Relaxed structures from a DFT study of Ag at the Σ3 (112)[1-10] symmetric tilt grain boundary in fcc Cu

They can include metastable forms and reference structures, such as a clean host or a free molecule. Learned potentials proposed many of the starting structures, and made any amorphous part.

A periodic cell (AgCu231), relaxed in r2SCAN with the first 20 atoms held:
232
Lattice="5.0567 6.1932 0 -5.0567 6.1932 0 0 0 42.5377" pbc="T T T"
Cu 0 0.061 0.922
Cu -1.264 4.151 0.874
Cu 1.264 4.15 0.874
Cu -2.528 6.254 0.922
Cu 0 6.254 0.922
Cu 2.528 6.254 0.922
Cu -1.264 10.344 0.874
Cu 1.264 10.344 0.874
Cu -2.529 3.63 40.982
Cu 0 3.63 40.982
Cu 2.529 3.63 40.982
Cu 0 9.823 40.982
Cu -3.793 5.758 41.424
Cu -1.264 5.758 41.424
Cu 1.264 5.758 41.424
Cu 3.793 5.758 41.424
Cu -1.264 1.926 42.401
Cu 1.264 1.926 42.401
Cu -1.264 8.119 42.401
Cu 1.264 8.119 42.401
Cu 0.001 2.329 2.023
Cu -2.527 8.523 2.023
Cu 0.001 8.523 2.023
Cu 2.53 8.523 2.023
Cu -3.791 6.582 2.957
Cu -1.263 6.583 2.957
Cu 1.266 6.583 2.957
Cu 3.794 6.583 2.957
Cu -2.526 4.498 3.233
Cu 0.003 4.498 3.233
Cu 2.531 4.498 3.233
Cu 0.003 10.691 3.233
Cu -1.262 2.538 4.207
Cu 1.267 2.538 4.207
Cu -1.262 8.732 4.207
Cu 1.266 8.732 4.207
Cu 0.001 0.49 5.029
Cu -2.527 6.684 5.029
Cu 0.001 6.684 5.029
Cu 2.53 6.684 5.029
Cu -1.264 4.619 5.551
Cu 1.265 4.62 5.551
Cu -1.264 10.813 5.551
Cu 1.265 10.813 5.551
Cu 0 2.586 6.393
Cu -2.528 8.779 6.393
Cu 0 8.78 6.393
Cu 2.529 8.779 6.392
Cu -3.794 6.709 7.154
Cu -1.265 6.709 7.154
Cu 1.263 6.709 7.154
Cu 3.792 6.709 7.154
Cu -2.531 4.649 7.796
Cu -0.002 4.649 7.796
Cu 2.526 4.649 7.796
Cu -0.003 10.842 7.796
Cu -1.267 2.596 8.577
Cu 1.262 2.596 8.578
Cu -1.267 8.789 8.578
Cu 1.262 8.789 8.577
Cu -0.004 0.53 9.315
Cu -2.532 6.723 9.316
Cu -0.003 6.723 9.315
Cu 2.525 6.723 9.315
Cu -3.798 4.663 10.006
Cu -1.268 4.663 10.006
Cu 1.26 4.663 10.008
Cu 3.787 4.663 10.008
Cu -0.005 2.604 10.763
Cu -2.533 8.797 10.764
Cu -0.004 8.797 10.763
Cu 2.524 8.797 10.762
Cu -3.799 6.734 11.493
Cu -1.269 6.734 11.493
Cu 1.259 6.734 11.493
Cu 3.786 6.734 11.493
Cu -2.535 4.672 12.197
Cu -0.006 4.672 12.201
Cu 2.521 4.672 12.204
Cu -0.008 10.865 12.201
Cu -1.273 2.611 12.954
Cu 1.256 2.612 12.955
Cu -1.27 8.805 12.955
Cu 1.258 8.804 12.954
Cu -0.01 0.55 13.676
Cu -2.536 6.744 13.673
Cu -0.006 6.743 13.676
Cu 2.52 6.742 13.678
Cu -3.8 4.68 14.382
Cu -1.274 4.679 14.382
Cu 1.255 4.68 14.391
Cu 3.784 4.68 14.391
Cu -0.015 2.619 15.153
Cu -2.538 8.814 15.153
Cu -0.004 8.812 15.154
Cu 2.519 8.809 15.157
Cu -3.803 6.755 15.851
Cu -1.274 6.755 15.851
Cu 1.255 6.753 15.862
Cu 3.782 6.754 15.862
Cu -2.539 4.678 16.555
Cu -0.018 4.69 16.56
Cu 2.518 4.686 16.575
Cu -0.003 10.883 16.56
Cu -1.28 2.622 17.383
Cu 1.238 2.63 17.352
Cu -1.26 8.823 17.352
Cu 1.257 8.814 17.383
Cu -0.005 0.584 18.031
Cu -2.54 6.736 18.012
Cu -0.018 6.776 18.031
Cu 2.517 6.77 18.035
Cu -3.797 4.667 18.728
Cu -1.285 4.667 18.728
Cu 1.219 4.716 18.727
Cu 3.813 4.716 18.727
Cu -0.073 2.653 19.708
Ag -2.541 8.832 19.733
Cu 0.048 8.845 19.708
Cu 2.516 8.848 19.706
Cu -3.843 6.647 20.168
Cu -1.238 6.648 20.168
Cu 1.263 6.721 20.17
Cu 3.77 6.721 20.17
Cu -1.286 4.35 21.145
Cu 1.262 10.543 21.145
Cu 1.214 4.391 21.164
Cu -1.238 10.584 21.164
Cu -0.013 0.037 22.224
Cu -1.283 2.134 22.156
Cu 1.236 2.131 22.191
Cu -2.542 6.228 22.205
Cu -0.014 6.229 22.224
Cu 2.515 6.228 22.217
Cu -1.267 8.324 22.192
Cu 1.251 8.327 22.157
Cu -2.543 3.959 23.314
Cu -0.023 3.958 23.32
Cu 2.513 3.96 23.305
Cu -0.007 10.152 23.32
Cu -1.283 5.905 24.25
Cu -3.804 5.905 24.25
Cu 1.25 5.899 24.251
Cu 3.776 5.899 24.251
Cu -0.02 1.792 24.534
Cu -2.545 7.99 24.534
Cu -0.014 7.986 24.535
Cu 2.512 7.987 24.527
Cu -1.282 3.758 25.503
Cu 1.248 3.756 25.5
Cu -1.28 9.95 25.5
Cu 1.25 9.951 25.503
Cu -2.544 5.808 26.324
Cu -0.015 5.808 26.322
Cu 2.513 5.807 26.323
Cu -0.015 12.001 26.322
Cu -1.279 1.679 26.848
Cu 1.25 1.679 26.849
Cu -1.278 7.872 26.849
Cu 1.25 7.872 26.848
Cu -2.542 3.713 27.689
Cu -0.014 3.713 27.687
Cu 2.514 3.713 27.687
Cu -0.014 9.906 27.687
Cu -3.806 5.784 28.449
Cu -1.277 5.784 28.449
Cu 1.251 5.784 28.448
Cu 3.78 5.784 28.448
Cu -0.011 1.652 29.093
Cu -2.539 7.845 29.093
Cu -0.011 7.845 29.093
Cu 2.518 7.844 29.093
Cu -1.275 3.705 29.873
Cu 1.253 3.705 29.872
Cu -1.275 9.898 29.872
Cu 1.253 9.898 29.873
Cu -2.538 5.772 30.61
Cu -0.01 5.772 30.61
Cu 2.519 5.772 30.61
Cu -0.01 11.965 30.61
Cu -1.273 1.639 31.302
Cu 1.256 1.639 31.302
Cu -1.273 7.832 31.302
Cu 1.256 7.832 31.303
Cu -2.537 3.698 32.059
Cu -0.008 3.698 32.059
Cu 2.52 3.698 32.059
Cu -0.008 9.891 32.059
Cu -3.8 5.761 32.788
Cu -1.271 5.761 32.788
Cu 1.257 5.761 32.788
Cu 3.785 5.761 32.788
Cu -0.006 1.631 33.495
Cu -2.534 7.824 33.495
Cu -0.006 7.824 33.495
Cu 2.522 7.824 33.496
Cu -1.27 3.69 34.252
Cu 1.259 3.69 34.252
Cu -1.27 9.884 34.252
Cu 1.258 9.884 34.251
Cu -2.533 5.752 34.968
Cu -0.005 5.752 34.968
Cu 2.524 5.752 34.969
Cu -0.005 11.945 34.968
Cu -1.268 1.623 35.68
Cu 1.26 1.623 35.68
Cu -1.268 7.816 35.68
Cu 1.26 7.817 35.68
Cu -2.532 3.683 36.455
Cu -0.003 3.683 36.456
Cu 2.525 3.683 36.456
Cu -0.003 9.877 36.455
Cu -3.795 5.74 37.145
Cu -1.267 5.74 37.145
Cu 1.262 5.74 37.145
Cu 3.79 5.74 37.145
Cu -0.001 1.617 37.853
Cu -2.53 7.81 37.853
Cu -0.002 7.81 37.853
Cu 2.527 7.81 37.853
Cu -1.265 3.674 38.681
Cu 1.263 3.674 38.681
Cu -1.265 9.867 38.681
Cu 1.263 9.867 38.681
Cu -2.529 5.725 39.307
Cu -0.001 5.725 39.306
Cu 2.528 5.725 39.307
Cu -0.001 11.918 39.306
Cu -1.263 1.609 40.013
Cu 1.265 1.609 40.013
Cu -1.263 7.802 40.013
Cu 1.265 7.802 40.013

A periodic cell (AgCu231), relaxed in r2SCAN with the first 20 atoms held:
232
Lattice="5.0567 6.1932 0 -5.0567 6.1932 0 0 0 42.5377" pbc="T T T"
Cu 0 0.061 0.922
Cu -1.264 4.151 0.874
Cu 1.264 4.15 0.874
Cu -2.528 6.254 0.922
Cu 0 6.254 0.922
Cu 2.528 6.254 0.922
Cu -1.264 10.344 0.874
Cu 1.264 10.344 0.874
Cu -2.529 3.63 40.982
Cu 0 3.63 40.982
Cu 2.529 3.63 40.982
Cu 0 9.823 40.982
Cu -3.793 5.758 41.424
Cu -1.264 5.758 41.424
Cu 1.264 5.758 41.424
Cu 3.793 5.758 41.424
Cu -1.264 1.926 42.401
Cu 1.264 1.926 42.401
Cu -1.264 8.119 42.401
Cu 1.264 8.119 42.401
Cu 0.001 2.322 2.023
Cu -2.527 8.515 2.023
Cu 0.001 8.515 2.023
Cu 2.53 8.515 2.023
Cu -3.791 6.562 2.951
Cu -1.263 6.562 2.951
Cu 1.266 6.562 2.951
Cu 3.794 6.562 2.951
Cu -2.526 4.477 3.245
Cu 0.003 4.477 3.246
Cu 2.531 4.477 3.246
Cu 0.003 10.67 3.246
Cu -1.262 2.503 4.207
Cu 1.266 2.503 4.207
Cu -1.262 8.697 4.207
Cu 1.266 8.697 4.207
Cu 0.001 0.443 5.022
Cu -2.527 6.636 5.022
Cu 0.001 6.636 5.022
Cu 2.529 6.636 5.022
Cu -1.264 4.571 5.559
Cu 1.264 4.571 5.559
Cu -1.264 10.764 5.559
Cu 1.264 10.764 5.559
Cu 0 2.529 6.391
Cu -2.529 8.722 6.392
Cu 0 8.722 6.392
Cu 2.528 8.722 6.391
Cu -3.794 6.647 7.149
Cu -1.266 6.647 7.149
Cu 1.263 6.647 7.149
Cu 3.791 6.647 7.149
Cu -2.531 4.584 7.799
Cu -0.003 4.584 7.799
Cu 2.525 4.584 7.799
Cu -0.003 10.777 7.799
Cu -1.267 2.525 8.574
Cu 1.261 2.525 8.575
Cu -1.267 8.719 8.575
Cu 1.261 8.719 8.575
Cu -0.004 0.454 9.311
Cu -2.532 6.648 9.311
Cu -0.004 6.648 9.311
Cu 2.524 6.648 9.311
Cu -1.269 4.584 10.005
Cu 1.259 4.584 10.006
Cu -1.269 10.777 10.006
Cu 1.259 10.777 10.006
Cu -0.006 2.52 10.759
Cu -2.534 8.714 10.759
Cu -0.005 8.714 10.759
Cu 2.523 8.714 10.759
Cu -3.799 6.647 11.487
Cu -1.27 6.647 11.487
Cu 1.258 6.647 11.487
Cu 3.786 6.647 11.488
Cu -2.535 4.58 12.197
Cu -0.008 4.58 12.197
Cu 2.521 4.58 12.197
Cu -0.007 10.774 12.197
Cu 1.256 2.516 12.949
Cu -1.272 8.709 12.949
Cu 1.257 8.709 12.949
Cu -1.272 2.516 12.95
Cu -0.009 0.45 13.667
Cu -2.537 6.643 13.666
Cu -0.009 6.643 13.666
Cu 2.52 6.644 13.667
Cu -1.274 4.576 14.382
Cu 1.253 4.577 14.381
Cu -1.274 10.768 14.382
Cu 1.256 10.77 14.381
Cu -2.54 8.704 15.147
Cu -0.009 8.705 15.147
Cu -0.01 2.511 15.15
Cu 2.519 8.704 15.15
Cu -3.803 6.645 15.842
Cu -1.275 6.642 15.841
Cu 1.253 6.645 15.842
Cu 3.782 6.64 15.845
Cu -2.54 4.57 16.56
Cu -0.011 4.57 16.56
Cu 2.511 4.572 16.555
Cu -0.006 10.766 16.555
Cu -1.276 2.499 17.363
Cu 1.252 2.511 17.367
Cu -1.276 8.698 17.353
Cu 1.252 8.704 17.367
Cu -0.009 0.452 18.009
Cu -2.543 6.639 18.002
Cu -0.011 6.639 18.002
Cu 2.512 6.646 18.009
Cu -1.278 4.538 18.722
Cu 1.251 4.566 18.745
Cu -1.278 10.765 18.697
Cu 1.251 10.759 18.745
Cu -0.007 2.523 19.643
Cu -2.533 8.713 19.621
Cu -0.023 8.713 19.621
Cu 2.509 8.716 19.643
Cu -1.277 6.544 20.099
Cu -3.804 6.622 20.137
Cu 1.25 6.621 20.137
Cu 3.78 6.633 20.128
Cu -1.277 4.104 21.124
Cu 1.269 4.098 21.137
Cu 1.233 10.29 21.138
Cu -1.277 10.437 21.058
Cu -2.568 5.966 22.097
Cu 0.011 5.966 22.097
Cu 2.516 6.037 22.112
Cu -0.016 12.231 22.112
Ag -1.281 8.171 22.2
Cu -1.281 1.943 22.317
Cu 1.189 1.932 22.349
Cu 1.306 8.124 22.352
Cu -2.536 3.874 23.347
Cu -0.024 3.874 23.346
Cu 2.489 3.925 23.357
Cu 0.008 10.118 23.357
Cu -3.799 5.947 24.181
Cu -1.279 5.933 24.174
Cu 1.241 5.947 24.181
Cu 3.778 5.941 24.182
Cu -0.018 1.807 24.687
Cu -2.549 8.01 24.702
Cu -0.009 8.009 24.702
Cu 2.517 8 24.688
Cu -1.279 3.835 25.536
Cu 1.244 3.838 25.537
Cu -1.279 10.03 25.529
Cu 1.255 10.032 25.537
Cu -2.539 5.903 26.297
Cu -0.016 5.903 26.298
Cu 2.514 5.901 26.296
Cu -0.013 12.094 26.296
Cu -1.276 1.765 26.932
Cu 1.25 1.765 26.935
Cu -1.276 7.961 26.935
Cu 1.255 7.959 26.935
Cu -2.54 3.813 27.717
Cu -0.013 3.813 27.716
Cu 2.516 3.812 27.714
Cu -0.012 10.006 27.714
Cu -3.804 5.874 28.452
Cu -1.275 5.875 28.453
Cu 1.253 5.875 28.452
Cu 3.782 5.874 28.451
Cu -0.01 1.738 29.142
Cu -2.538 7.931 29.142
Cu -0.009 7.931 29.142
Cu 2.519 7.931 29.142
Cu -1.274 3.791 29.896
Cu 1.255 3.791 29.895
Cu -1.274 9.984 29.894
Cu 1.255 9.984 29.895
Cu -2.537 5.849 30.624
Cu -0.008 5.849 30.624
Cu 2.52 5.849 30.624
Cu -0.008 12.042 30.624
Cu -1.272 1.712 31.334
Cu 1.257 1.712 31.334
Cu -1.272 7.906 31.333
Cu 1.257 7.905 31.334
Cu -2.536 3.767 32.078
Cu -0.007 3.767 32.078
Cu 2.521 3.767 32.077
Cu -0.007 9.96 32.077
Cu -3.799 5.823 32.803
Cu -1.27 5.823 32.803
Cu 1.258 5.823 32.803
Cu 3.786 5.823 32.803
Cu -0.005 1.688 33.516
Cu -2.534 7.882 33.516
Cu -0.005 7.882 33.516
Cu 2.523 7.881 33.516
Cu -1.269 3.743 34.267
Cu 1.26 3.743 34.267
Cu -1.269 9.936 34.267
Cu 1.259 9.936 34.267
Cu -2.532 5.799 34.981
Cu -0.004 5.799 34.981
Cu 2.525 5.799 34.981
Cu -0.004 11.992 34.981
Cu -1.267 1.665 35.693
Cu 1.261 1.665 35.693
Cu -1.267 7.859 35.693
Cu 1.261 7.859 35.693
Cu -2.531 3.719 36.467
Cu -0.002 3.719 36.467
Cu 2.526 3.719 36.467
Cu -0.002 9.913 36.467
Cu -3.794 5.771 37.154
Cu -1.266 5.771 37.154
Cu 1.263 5.771 37.154
Cu 3.791 5.771 37.154
Cu -0.001 1.643 37.86
Cu -2.529 7.836 37.86
Cu -0.001 7.836 37.86
Cu 2.527 7.836 37.86
Cu -1.265 3.692 38.689
Cu 1.264 3.692 38.689
Cu -1.264 9.885 38.689
Cu 1.264 9.886 38.689
Cu -2.528 5.74 39.309
Cu 0 5.74 39.309
Cu 2.528 5.74 39.309
Cu 0 11.933 39.309
Cu -1.263 1.616 40.015
Cu 1.266 1.617 40.015
Cu -1.263 7.81 40.015
Cu 1.265 7.81 40.015

A periodic cell (AgCu231), relaxed in r2SCAN with the first 20 atoms held:
232
Lattice="5.0567 6.1932 0 -5.0567 6.1932 0 0 0 42.5377" pbc="T T T"
Cu 0 0.061 0.922
Cu -1.264 4.151 0.874
Cu 1.264 4.15 0.874
Cu -2.528 6.254 0.922
Cu 0 6.254 0.922
Cu 2.528 6.254 0.922
Cu -1.264 10.344 0.874
Cu 1.264 10.344 0.874
Cu -2.529 3.63 40.982
Cu 0 3.63 40.982
Cu 2.529 3.63 40.982
Cu 0 9.823 40.982
Cu -3.793 5.758 41.424
Cu -1.264 5.758 41.424
Cu 1.264 5.758 41.424
Cu 3.793 5.758 41.424
Cu -1.264 1.926 42.401
Cu 1.264 1.926 42.401
Cu -1.264 8.119 42.401
Cu 1.264 8.119 42.401
Cu 0.002 2.328 2.024
Cu -2.527 8.521 2.023
Cu 0.002 8.522 2.023
Cu 2.53 8.522 2.023
Cu -3.791 6.579 2.956
Cu -1.262 6.578 2.956
Cu 1.266 6.579 2.956
Cu 3.794 6.579 2.956
Cu -2.525 4.494 3.237
Cu 0.003 4.494 3.236
Cu 2.532 4.493 3.235
Cu 0.003 10.687 3.236
Cu -1.261 2.531 4.208
Cu 1.267 2.531 4.207
Cu -1.261 8.724 4.207
Cu 1.267 8.724 4.207
Cu 0.002 0.48 5.027
Cu -2.526 6.674 5.028
Cu 0.002 6.673 5.027
Cu 2.53 6.674 5.027
Cu -1.263 4.609 5.554
Cu 1.266 4.609 5.553
Cu -1.263 10.803 5.553
Cu 1.265 10.803 5.553
Cu 0.001 2.574 6.393
Cu -2.527 8.768 6.393
Cu 0.001 8.767 6.393
Cu 2.529 8.767 6.393
Cu -3.793 6.696 7.153
Cu -1.264 6.697 7.153
Cu 1.264 6.696 7.153
Cu 3.792 6.696 7.153
Cu -2.53 4.636 7.797
Cu -0.002 4.635 7.797
Cu 2.527 4.636 7.797
Cu -0.002 10.829 7.797
Cu -1.266 2.581 8.577
Cu 1.263 2.582 8.577
Cu -1.265 8.775 8.577
Cu 1.263 8.775 8.578
Cu -0.003 0.514 9.314
Cu -2.531 6.707 9.314
Cu -0.002 6.707 9.314
Cu 2.526 6.707 9.315
Cu -1.268 4.647 10.006
Cu 1.26 4.646 10.006
Cu 3.789 4.647 10.007
Cu 1.26 10.84 10.006
Cu -0.004 2.587 10.763
Cu -2.532 8.78 10.763
Cu -0.004 8.78 10.764
Cu 2.524 8.78 10.764
Cu -3.797 6.716 11.491
Cu -1.269 6.717 11.492
Cu 1.259 6.717 11.492
Cu 3.788 6.717 11.492
Cu -2.534 4.653 12.199
Cu -0.006 4.653 12.199
Cu 2.523 4.654 12.199
Cu -0.006 10.847 12.199
Cu -1.27 2.593 12.956
Cu 1.258 2.593 12.955
Cu -1.27 8.786 12.955
Cu 1.259 8.786 12.956
Cu -0.007 0.531 13.672
Cu -2.535 6.724 13.672
Cu -0.007 6.724 13.673
Cu 2.522 6.724 13.673
Cu -3.8 4.659 14.383
Cu -1.273 4.659 14.383
Cu 1.256 4.659 14.382
Cu 3.786 4.659 14.383
Cu -0.008 2.598 15.159
Cu -2.536 8.791 15.158
Cu -0.007 8.791 15.159
Cu 2.52 8.791 15.161
Cu -3.801 6.734 15.849
Cu -1.273 6.734 15.849
Cu 1.255 6.734 15.851
Cu 3.784 6.734 15.851
Cu -2.538 4.664 16.559
Cu -0.012 4.664 16.555
Cu 2.519 4.665 16.553
Cu -0.007 10.857 16.555
Cu -1.274 2.605 17.385
Cu 1.255 2.606 17.381
Cu -1.274 8.8 17.381
Cu 1.254 8.799 17.386
Cu -0.008 0.555 18.012
Cu -2.538 6.746 18.011
Cu -0.012 6.748 18.012
Cu 2.518 6.752 18.014
Cu -3.804 4.666 18.722
Cu -1.275 4.665 18.721
Cu 1.253 4.675 18.707
Cu 3.781 4.675 18.707
Cu -0.009 2.65 19.682
Cu -2.539 8.843 19.675
Cu -0.013 8.843 19.682
Cu 2.518 8.844 19.693
Cu -3.801 6.695 20.13
Cu -1.277 6.694 20.13
Cu 1.25 6.719 20.133
Cu 3.786 6.719 20.133
Cu -1.274 4.348 21.121
Cu 1.248 4.379 21.09
Cu 1.253 10.541 21.121
Cu -1.269 10.571 21.09
Cu 1.242 2.139 22.014
Cu -1.272 8.331 22.015
Cu -1.277 2.118 22.108
Cu 1.248 8.311 22.108
Cu -0.007 0.022 22.187
Cu -2.541 6.205 22.19
Cu -0.017 6.215 22.187
Cu 2.516 6.229 22.174
Cu 2.514 3.984 23.223
Cu -2.542 3.904 23.282
Cu 0.007 3.9 23.275
Cu -0.035 10.092 23.276
Cu -3.84 5.786 24.216
Cu -1.246 5.787 24.216
Cu 1.257 5.863 24.215
Cu 3.771 5.864 24.215
Cu -0.074 1.752 24.52
Cu 0.041 7.944 24.522
Ag -2.545 7.956 24.461
Cu 2.512 7.951 24.517
Cu -1.285 3.721 25.499
Cu 1.223 3.777 25.507
Cu 1.255 9.914 25.5
Cu -1.254 9.971 25.507
Cu -2.543 5.796 26.308
Cu -0.019 5.819 26.308
Cu 2.514 5.815 26.304
Cu -0.009 12.012 26.308
Cu -1.281 1.677 26.867
Cu 1.239 1.686 26.89
Cu -1.266 7.879 26.89
Cu 1.254 7.869 26.866
Cu -2.541 3.719 27.692
Cu -0.02 3.726 27.692
Cu 2.515 3.724 27.682
Cu -0.007 9.919 27.692
Cu -3.803 5.794 28.446
Cu -1.277 5.795 28.446
Cu 1.252 5.793 28.441
Cu 3.781 5.793 28.441
Cu -0.014 1.661 29.107
Cu -2.539 7.856 29.108
Cu -0.006 7.855 29.107
Cu 2.518 7.853 29.104
Cu -1.275 3.717 29.877
Cu 1.253 3.716 29.873
Cu -1.274 9.909 29.873
Cu 1.255 9.91 29.878
Cu -2.537 5.782 30.612
Cu -0.008 5.782 30.61
Cu 2.519 5.781 30.609
Cu -0.01 11.974 30.61
Cu -1.273 1.648 31.311
Cu 1.255 1.649 31.31
Cu -1.271 7.842 31.31
Cu 1.257 7.842 31.311
Cu -2.536 3.708 32.063
Cu -0.007 3.708 32.062
Cu 2.52 3.708 32.06
Cu -0.008 9.901 32.061
Cu -3.8 5.769 32.79
Cu -1.27 5.769 32.79
Cu 1.258 5.769 32.789
Cu 3.785 5.769 32.79
Cu -0.006 1.639 33.5
Cu -2.534 7.832 33.499
Cu -0.005 7.832 33.5
Cu 2.523 7.832 33.501
Cu -1.269 3.698 34.254
Cu 1.259 3.698 34.254
Cu -1.27 9.891 34.254
Cu 1.259 9.891 34.254
Cu -2.533 5.759 34.97
Cu -0.004 5.759 34.97
Cu 2.524 5.759 34.971
Cu -0.004 11.952 34.97
Cu -1.267 1.63 35.683
Cu 1.261 1.63 35.682
Cu -1.267 7.823 35.683
Cu 1.261 7.822 35.683
Cu -2.531 3.689 36.458
Cu -0.003 3.689 36.458
Cu 2.525 3.689 36.457
Cu -0.003 9.882 36.458
Cu -3.794 5.745 37.147
Cu -1.266 5.745 37.146
Cu 1.262 5.745 37.147
Cu 3.791 5.745 37.147
Cu -0.001 1.621 37.855
Cu -2.529 7.814 37.855
Cu -0.001 7.814 37.855
Cu 2.527 7.814 37.855
Cu -1.265 3.677 38.682
Cu 1.263 3.677 38.683
Cu -1.265 9.87 38.682
Cu 1.264 9.87 38.682
Cu -2.528 5.727 39.307
Cu 0 5.727 39.307
Cu 2.528 5.727 39.307
Cu 0 11.92 39.307
Cu -1.263 1.61 40.013
Cu 1.266 1.61 40.014
Cu -1.263 7.803 40.013
Cu 1.265 7.803 40.013
